Relaxed structures from a DFT study of vanadium on W's site in free-standing monolayer WS2 (2H) under 4% biaxial tension

They can include metastable forms and reference structures, such as a clean host or a free molecule. Learned potentials proposed many of the starting structures, and made any amorphous part.

A slab (S72VW35, charge -1), relaxed in HSE06:
108
Lattice="19.7116 0 0 -9.8558 17.0708 0 0 0 19" pbc="T T F"
S 0.003 1.858 8.011
S 3.28 1.893 7.989
S 6.567 1.895 7.989
S 9.854 1.896 7.984
S 13.144 1.895 7.98
S 16.435 1.893 7.981
S -1.638 4.739 7.983
S 1.64 4.738 7.987
S 4.925 4.74 7.99
S 8.211 4.741 7.988
S 11.499 4.742 7.984
S 14.787 4.742 7.983
S -3.284 7.587 7.984
S 0 7.587 7.985
S 3.284 7.585 7.986
S 6.569 7.586 7.987
S 9.855 7.588 7.986
S 13.142 7.588 7.985
S -4.928 10.434 7.985
S -1.643 10.432 7.984
S 1.642 10.431 7.983
S 4.927 10.432 7.983
S 8.213 10.435 7.985
S 11.499 10.436 7.986
S -6.571 13.282 7.986
S -3.286 13.277 7.985
S -0.002 13.276 7.982
S 3.285 13.276 7.979
S 6.573 13.281 7.98
S 9.858 13.285 7.984
S -8.245 16.142 8.013
S -4.933 16.122 7.988
S -1.645 16.122 7.985
S 1.642 16.121 7.98
S 4.933 16.121 7.977
S 8.249 16.141 8.008
V 0 0 9.501
W -1.637 2.842 9.5
W 1.639 2.842 9.505
W 4.924 2.843 9.507
W 8.212 2.844 9.503
W 11.5 2.843 9.499
W 14.789 2.842 9.497
W -3.282 5.69 9.5
W 0 5.69 9.503
W 3.282 5.69 9.505
W 6.569 5.69 9.505
W 9.856 5.69 9.502
W 13.143 5.69 9.5
W -4.926 8.536 9.501
W -1.642 8.536 9.501
W 1.642 8.536 9.502
W 4.926 8.536 9.502
W 8.212 8.537 9.503
W 11.499 8.537 9.502
W -6.569 11.383 9.503
W -3.284 11.38 9.501
W 0 11.38 9.499
W 3.284 11.38 9.498
W 6.569 11.383 9.499
W 9.856 11.386 9.502
W -8.214 14.23 9.503
W -4.928 14.226 9.504
W -1.642 14.225 9.501
W 1.642 14.224 9.496
W 4.928 14.226 9.495
W 8.215 14.23 9.499
W -6.575 17.069 9.506
W -3.287 17.068 9.504
W 0 17.069 9.499
W 3.287 17.067 9.495
W 6.576 17.068 9.496
S -0.001 1.857 10.993
S 3.278 1.893 11.023
S 6.569 1.894 11.021
S 9.858 1.895 11.016
S 13.145 1.893 11.012
S 16.433 1.891 11.014
S -1.64 4.738 11.018
S 1.638 4.739 11.022
S 4.925 4.741 11.022
S 8.213 4.741 11.02
S 11.501 4.74 11.016
S 14.787 4.739 11.015
S -3.284 7.586 11.018
S 0 7.588 11.019
S 3.283 7.588 11.02
S 6.569 7.589 11.019
S 9.856 7.588 11.019
S 13.142 7.587 11.017
S -4.927 10.433 11.019
S -1.641 10.432 11.018
S 1.643 10.433 11.017
S 4.927 10.435 11.017
S 8.212 10.437 11.017
S 11.498 10.435 11.018
S -6.572 13.281 11.021
S -3.284 13.276 11.019
S 0.002 13.277 11.016
S 3.285 13.278 11.013
S 6.571 13.283 11.015
S 9.855 13.285 11.018
S -8.249 16.141 10.995
S -4.932 16.121 11.023
S -1.641 16.121 11.018
S 1.645 16.121 11.013
S 4.932 16.12 11.012
S 8.245 16.141 10.989

A slab (S72VW35, charge -1, net moment 2 μB), relaxed in HSE06:
108
Lattice="19.7116 0 0 -9.8558 17.0708 0 0 0 19" pbc="T T F"
S -0.001 1.916 8.028
S 3.282 1.894 7.988
S 6.572 1.894 7.988
S 9.856 1.897 7.984
S 13.14 1.894 7.987
S 16.431 1.895 7.988
S 4.926 4.744 7.988
S 8.213 4.742 7.984
S 11.499 4.742 7.984
S 14.786 4.745 7.987
S -1.645 4.771 7.984
S 1.645 4.768 7.985
S -3.285 7.597 7.981
S 0 7.602 7.983
S 3.285 7.596 7.982
S 6.571 7.587 7.985
S 9.856 7.587 7.984
S 13.141 7.587 7.985
S -4.919 10.427 7.981
S -1.639 10.434 7.981
S 1.64 10.434 7.981
S 4.919 10.427 7.981
S 8.21 10.432 7.987
S 11.502 10.433 7.987
S -6.547 13.261 7.984
S -3.272 13.269 7.983
S 0 13.273 7.981
S 3.272 13.269 7.982
S 6.549 13.262 7.984
S 9.857 13.281 7.988
S -8.195 16.111 8.027
S -4.902 16.11 7.985
S -1.634 16.117 7.981
S 1.634 16.117 7.981
S 4.902 16.11 7.984
S 8.197 16.114 8.028
W 4.922 2.841 9.501
W 8.214 2.845 9.5
W 11.498 2.845 9.5
W 14.79 2.842 9.5
W -1.658 2.885 9.501
W 1.656 2.88 9.501
W -3.286 5.709 9.5
W 0 5.712 9.501
W 3.286 5.708 9.501
W 6.571 5.69 9.501
W 9.856 5.69 9.5
W 13.141 5.69 9.5
W -4.925 8.537 9.5
W -1.643 8.544 9.5
W 1.643 8.544 9.5
W 4.925 8.537 9.5
W 8.213 8.535 9.5
W 11.498 8.535 9.5
W -6.555 11.37 9.5
W -3.278 11.375 9.5
W 0 11.38 9.5
W 3.278 11.376 9.5
W 6.556 11.371 9.5
W 9.856 11.387 9.5
W -8.188 14.193 9.501
W -4.909 14.215 9.501
W -1.635 14.221 9.5
W 1.635 14.221 9.5
W 4.91 14.215 9.5
W 8.19 14.196 9.501
V -9.849 17.069 9.502
W -6.531 17.065 9.501
W -3.269 17.062 9.5
W 0 17.067 9.5
W 3.269 17.062 9.499
W 6.53 17.064 9.5
S -0.001 1.917 10.975
S 3.282 1.894 11.014
S 6.572 1.894 11.014
S 9.856 1.897 11.015
S 13.14 1.894 11.013
S 16.43 1.895 11.013
S 4.926 4.744 11.014
S 8.213 4.741 11.016
S 11.499 4.741 11.016
S 14.785 4.744 11.013
S -1.645 4.772 11.017
S 1.645 4.769 11.017
S -3.285 7.597 11.019
S 0 7.603 11.018
S 3.285 7.597 11.019
S 6.571 7.587 11.016
S 9.856 7.587 11.016
S 13.141 7.587 11.015
S -4.919 10.427 11.019
S -1.639 10.434 11.019
S 1.64 10.434 11.019
S 4.919 10.428 11.019
S 8.21 10.432 11.013
S 11.502 10.432 11.013
S -6.547 13.26 11.017
S -3.272 13.269 11.018
S 0 13.273 11.019
S 3.272 13.269 11.017
S 6.548 13.262 11.016
S 9.856 13.281 11.014
S -8.194 16.111 10.976
S -4.902 16.11 11.017
S -1.634 16.117 11.019
S 1.634 16.117 11.018
S 4.901 16.11 11.016
S 8.196 16.114 10.974

A slab (S72VW35, charge -2, net moment 1 μB), relaxed in r2SCAN+rVV10:
108
Lattice="19.7807 0 0 -9.8903 17.1306 0 0 0 19" pbc="T T F"
S 0.001 1.881 8.005
S 3.291 1.899 7.982
S 6.591 1.9 7.983
S 9.89 1.902 7.982
S 13.189 1.9 7.982
S 16.49 1.899 7.981
S -1.646 4.761 7.98
S 1.646 4.76 7.98
S 4.941 4.757 7.983
S 8.24 4.757 7.982
S 11.54 4.757 7.982
S 14.839 4.758 7.982
S -3.295 7.615 7.981
S 0 7.616 7.981
S 3.294 7.614 7.981
S 6.592 7.613 7.982
S 9.89 7.615 7.982
S 13.188 7.614 7.982
S -4.943 10.469 7.981
S -1.648 10.468 7.981
S 1.647 10.468 7.981
S 4.942 10.469 7.981
S 8.24 10.472 7.983
S 11.54 10.472 7.983
S -6.59 13.324 7.98
S -3.294 13.321 7.981
S -0.001 13.322 7.98
S 3.294 13.321 7.98
S 6.59 13.324 7.98
S 9.891 13.33 7.981
S -8.261 16.188 8.006
S -4.945 16.175 7.981
S -1.649 16.176 7.981
S 1.648 16.176 7.98
S 4.944 16.175 7.979
S 8.261 16.189 8.005
V 0 -0.001 9.5
W -1.649 2.86 9.5
W 1.65 2.86 9.501
W 4.94 2.851 9.501
W 8.241 2.853 9.501
W 11.54 2.852 9.5
W 14.841 2.851 9.499
W -3.293 5.713 9.5
W 0 5.713 9.501
W 3.292 5.713 9.501
W 6.591 5.709 9.501
W 9.89 5.71 9.5
W 13.189 5.709 9.5
W -4.943 8.566 9.5
W -1.648 8.567 9.5
W 1.647 8.567 9.501
W 4.942 8.566 9.501
W 8.241 8.567 9.501
W 11.539 8.567 9.5
W -6.589 11.422 9.5
W -3.295 11.419 9.5
W 0 11.42 9.5
W 3.294 11.419 9.5
W 6.588 11.422 9.5
W 9.89 11.427 9.5
W -8.238 14.271 9.5
W -4.942 14.273 9.501
W -1.647 14.273 9.5
W 1.646 14.273 9.5
W 4.942 14.273 9.499
W 8.238 14.27 9.5
W -6.589 17.128 9.501
W -3.296 17.124 9.501
W 0 17.127 9.5
W 3.296 17.124 9.499
W 6.588 17.127 9.499
S 0 1.881 10.995
S 3.291 1.899 11.02
S 6.591 1.9 11.018
S 9.89 1.902 11.018
S 13.189 1.899 11.017
S 16.49 1.899 11.018
S -1.647 4.76 11.02
S 1.645 4.76 11.021
S 4.941 4.757 11.019
S 8.24 4.757 11.019
S 11.54 4.757 11.018
S 14.839 4.757 11.018
S -3.295 7.614 11.02
S 0 7.616 11.02
S 3.294 7.614 11.02
S 6.592 7.614 11.019
S 9.89 7.615 11.019
S 13.188 7.613 11.018
S -4.943 10.469 11.02
S -1.648 10.468 11.02
S 1.648 10.468 11.02
S 4.942 10.469 11.02
S 8.24 10.472 11.018
S 11.54 10.472 11.018
S -6.591 13.324 11.021
S -3.294 13.321 11.02
S 0 13.322 11.02
S 3.294 13.322 11.019
S 6.59 13.324 11.02
S 9.89 13.33 11.019
S -8.261 16.189 10.996
S -4.945 16.175 11.021
S -1.648 16.175 11.02
S 1.648 16.176 11.019
S 4.944 16.175 11.02
S 8.261 16.189 10.995

A slab (S72VW35, charge +1), relaxed in rev-vdW-DF2:
108
Lattice="19.801 0 0 -9.9005 17.1482 0 0 0 19" pbc="T T F"
S 0.001 1.881 8.004
S 3.295 1.903 7.975
S 6.599 1.903 7.972
S 9.9 1.905 7.969
S 13.202 1.904 7.97
S 16.507 1.903 7.974
S -1.647 4.771 7.973
S 1.647 4.771 7.974
S 4.948 4.764 7.972
S 8.25 4.763 7.97
S 11.551 4.763 7.97
S 14.853 4.764 7.972
S -3.299 7.625 7.97
S 0 7.629 7.97
S 3.299 7.625 7.97
S 6.599 7.622 7.97
S 9.9 7.622 7.97
S 13.202 7.622 7.97
S -4.947 10.478 7.969
S -1.649 10.48 7.968
S 1.648 10.48 7.968
S 4.946 10.478 7.968
S 8.249 10.481 7.971
S 11.552 10.481 7.971
S -6.592 13.336 7.972
S -3.294 13.333 7.968
S 0 13.335 7.967
S 3.294 13.333 7.967
S 6.593 13.336 7.97
S 9.901 13.344 7.973
S -8.272 16.209 8.003
S -4.945 16.19 7.972
S -1.648 16.193 7.968
S 1.647 16.193 7.967
S 4.945 16.19 7.97
S 8.273 16.209 8.002
V 0 0 9.5
W -1.644 2.864 9.501
W 1.645 2.864 9.501
W 4.946 2.855 9.501
W 8.25 2.856 9.5
W 11.551 2.857 9.499
W 14.856 2.855 9.5
W -3.299 5.722 9.501
W 0 5.726 9.502
W 3.299 5.721 9.501
W 6.599 5.716 9.501
W 9.901 5.716 9.5
W 13.202 5.717 9.5
W -4.948 8.576 9.501
W -1.649 8.578 9.501
W 1.649 8.578 9.501
W 4.948 8.575 9.5
W 8.249 8.575 9.5
W 11.551 8.576 9.5
W -6.595 11.431 9.5
W -3.296 11.431 9.5
W 0 11.432 9.5
W 3.296 11.431 9.499
W 6.595 11.431 9.499
W 9.9 11.438 9.499
W -8.242 14.292 9.5
W -4.942 14.285 9.5
W -1.647 14.287 9.5
W 1.647 14.287 9.498
W 4.942 14.285 9.498
W 8.242 14.292 9.499
W -6.598 17.14 9.501
W -3.296 17.144 9.5
W 0 17.146 9.499
W 3.296 17.144 9.498
W 6.598 17.141 9.499
S 0 1.88 10.998
S 3.295 1.902 11.027
S 6.6 1.903 11.029
S 9.901 1.904 11.03
S 13.201 1.903 11.028
S 16.506 1.902 11.026
S -1.648 4.771 11.03
S 1.648 4.771 11.03
S 4.948 4.764 11.03
S 8.25 4.763 11.03
S 11.551 4.763 11.03
S 14.853 4.764 11.029
S -3.299 7.626 11.032
S 0 7.63 11.033
S 3.299 7.626 11.032
S 6.599 7.622 11.031
S 9.9 7.622 11.03
S 13.201 7.622 11.031
S -4.947 10.479 11.031
S -1.648 10.481 11.033
S 1.648 10.481 11.032
S 4.946 10.479 11.031
S 8.249 10.482 11.028
S 11.551 10.482 11.028
S -6.593 13.336 11.028
S -3.293 13.334 11.032
S 0 13.336 11.031
S 3.294 13.334 11.03
S 6.592 13.336 11.027
S 9.9 13.344 11.025
S -8.273 16.208 10.997
S -4.945 16.189 11.029
S -1.647 16.192 11.031
S 1.648 16.192 11.03
S 4.945 16.189 11.026
S 8.272 16.208 10.996

A slab (S72VW35, net moment 1 μB), relaxed in rev-vdW-DF2:
108
Lattice="19.801 0 0 -9.9005 17.1482 0 0 0 19" pbc="T T F"
S 0.001 1.881 8
S 3.294 1.902 7.973
S 6.599 1.903 7.97
S 9.9 1.905 7.968
S 13.202 1.904 7.969
S 16.508 1.902 7.972
S -1.648 4.771 7.97
S 1.648 4.77 7.971
S 4.947 4.763 7.971
S 8.249 4.763 7.969
S 11.551 4.763 7.968
S 14.853 4.763 7.969
S -3.299 7.625 7.967
S 0 7.628 7.967
S 3.299 7.624 7.968
S 6.599 7.622 7.969
S 9.9 7.622 7.969
S 13.201 7.622 7.968
S -4.947 10.479 7.967
S -1.649 10.48 7.967
S 1.649 10.48 7.967
S 4.947 10.478 7.967
S 8.249 10.482 7.97
S 11.551 10.482 7.97
S -6.593 13.336 7.97
S -3.295 13.334 7.967
S 0 13.336 7.966
S 3.295 13.334 7.966
S 6.594 13.336 7.969
S 9.901 13.344 7.972
S -8.272 16.208 8.001
S -4.946 16.19 7.97
S -1.648 16.193 7.967
S 1.647 16.193 7.967
S 4.945 16.19 7.968
S 8.273 16.208 8
V 0 0 9.501
W -1.644 2.865 9.5
W 1.646 2.864 9.501
W 4.945 2.855 9.501
W 8.25 2.857 9.501
W 11.551 2.857 9.5
W 14.856 2.855 9.499
W -3.299 5.721 9.5
W 0 5.725 9.501
W 3.298 5.721 9.501
W 6.598 5.716 9.501
W 9.9 5.716 9.5
W 13.202 5.716 9.5
W -4.949 8.575 9.5
W -1.65 8.578 9.5
W 1.649 8.578 9.5
W 4.948 8.575 9.501
W 8.249 8.576 9.501
W 11.551 8.575 9.5
W -6.596 11.431 9.5
W -3.297 11.431 9.5
W 0 11.432 9.5
W 3.297 11.431 9.5
W 6.595 11.431 9.5
W 9.9 11.438 9.501
W -8.242 14.292 9.501
W -4.943 14.286 9.5
W -1.647 14.288 9.5
W 1.648 14.288 9.499
W 4.943 14.286 9.499
W 8.243 14.291 9.5
W -6.598 17.141 9.501
W -3.297 17.144 9.501
W 0 17.146 9.5
W 3.297 17.145 9.499
W 6.597 17.14 9.499
S 0 1.88 11.001
S 3.294 1.902 11.03
S 6.599 1.903 11.031
S 9.901 1.904 11.032
S 13.202 1.903 11.03
S 16.507 1.901 11.028
S -1.648 4.771 11.031
S 1.647 4.77 11.031
S 4.947 4.763 11.032
S 8.25 4.763 11.032
S 11.551 4.763 11.031
S 14.853 4.763 11.03
S -3.3 7.625 11.033
S 0 7.629 11.034
S 3.299 7.625 11.033
S 6.599 7.622 11.032
S 9.9 7.622 11.032
S 13.201 7.622 11.032
S -4.947 10.479 11.033
S -1.648 10.48 11.033
S 1.649 10.481 11.033
S 4.947 10.479 11.033
S 8.249 10.482 11.031
S 11.551 10.482 11.031
S -6.593 13.336 11.031
S -3.294 13.334 11.033
S 0 13.336 11.033
S 3.295 13.334 11.033
S 6.593 13.336 11.03
S 9.9 13.344 11.029
S -8.272 16.208 11.001
S -4.946 16.19 11.031
S -1.647 16.193 11.033
S 1.648 16.193 11.032
S 4.945 16.19 11.03
S 8.272 16.208 11.001

A slab (S72VW35, charge -1), relaxed in rev-vdW-DF2:
108
Lattice="19.801 0 0 -9.9005 17.1482 0 0 0 19" pbc="T T F"
S 0.001 1.873 7.992
S 3.293 1.901 7.97
S 6.597 1.903 7.97
S 9.9 1.904 7.968
S 13.205 1.903 7.968
S 16.509 1.901 7.968
S -1.646 4.763 7.967
S 1.646 4.763 7.968
S 4.946 4.762 7.97
S 8.249 4.762 7.969
S 11.552 4.763 7.968
S 14.855 4.762 7.968
S -3.298 7.622 7.967
S 0 7.623 7.968
S 3.298 7.622 7.968
S 6.599 7.622 7.969
S 9.9 7.623 7.969
S 13.202 7.623 7.968
S -4.949 10.481 7.967
S -1.649 10.48 7.967
S 1.649 10.479 7.967
S 4.949 10.48 7.967
S 8.25 10.484 7.969
S 11.551 10.484 7.969
S -6.599 13.341 7.967
S -3.299 13.337 7.967
S 0 13.336 7.966
S 3.299 13.337 7.966
S 6.6 13.341 7.966
S 9.902 13.346 7.968
S -8.279 16.212 7.993
S -4.953 16.193 7.968
S -1.651 16.194 7.967
S 1.65 16.194 7.966
S 4.953 16.192 7.965
S 8.28 16.212 7.992
V 0 0 9.5
W -1.645 2.858 9.5
W 1.646 2.858 9.502
W 4.946 2.855 9.502
W 8.249 2.856 9.501
W 11.553 2.856 9.5
W 14.856 2.855 9.499
W -3.296 5.718 9.5
W 0 5.719 9.501
W 3.296 5.717 9.502
W 6.597 5.716 9.501
W 9.9 5.716 9.5
W 13.204 5.716 9.5
W -4.948 8.576 9.5
W -1.649 8.576 9.5
W 1.649 8.576 9.501
W 4.947 8.576 9.501
W 8.249 8.577 9.501
W 11.551 8.576 9.5
W -6.597 11.435 9.501
W -3.298 11.432 9.5
W 0 11.432 9.5
W 3.298 11.432 9.499
W 6.597 11.435 9.5
W 9.9 11.438 9.5
W -8.249 14.294 9.501
W -4.948 14.289 9.501
W -1.649 14.288 9.5
W 1.649 14.288 9.499
W 4.948 14.289 9.499
W 8.249 14.294 9.5
W -6.603 17.144 9.502
W -3.301 17.144 9.501
W 0 17.145 9.5
W 3.302 17.143 9.499
W 6.603 17.144 9.499
S 0 1.872 11.009
S 3.293 1.901 11.033
S 6.598 1.902 11.033
S 9.901 1.903 11.032
S 13.205 1.902 11.031
S 16.508 1.901 11.031
S -1.646 4.763 11.034
S 1.646 4.763 11.035
S 4.946 4.762 11.033
S 8.249 4.762 11.032
S 11.552 4.762 11.031
S 14.855 4.762 11.031
S -3.298 7.622 11.033
S 0 7.624 11.034
S 3.298 7.622 11.034
S 6.599 7.623 11.032
S 9.9 7.623 11.032
S 13.202 7.622 11.032
S -4.948 10.481 11.033
S -1.649 10.48 11.033
S 1.649 10.48 11.033
S 4.949 10.481 11.033
S 8.249 10.484 11.032
S 11.551 10.484 11.032
S -6.599 13.341 11.034
S -3.298 13.337 11.033
S 0.001 13.337 11.033
S 3.299 13.337 11.032
S 6.599 13.341 11.033
S 9.901 13.346 11.032
S -8.28 16.212 11.009
S -4.953 16.193 11.035
S -1.65 16.193 11.033
S 1.651 16.193 11.032
S 4.953 16.192 11.033
S 8.279 16.212 11.007
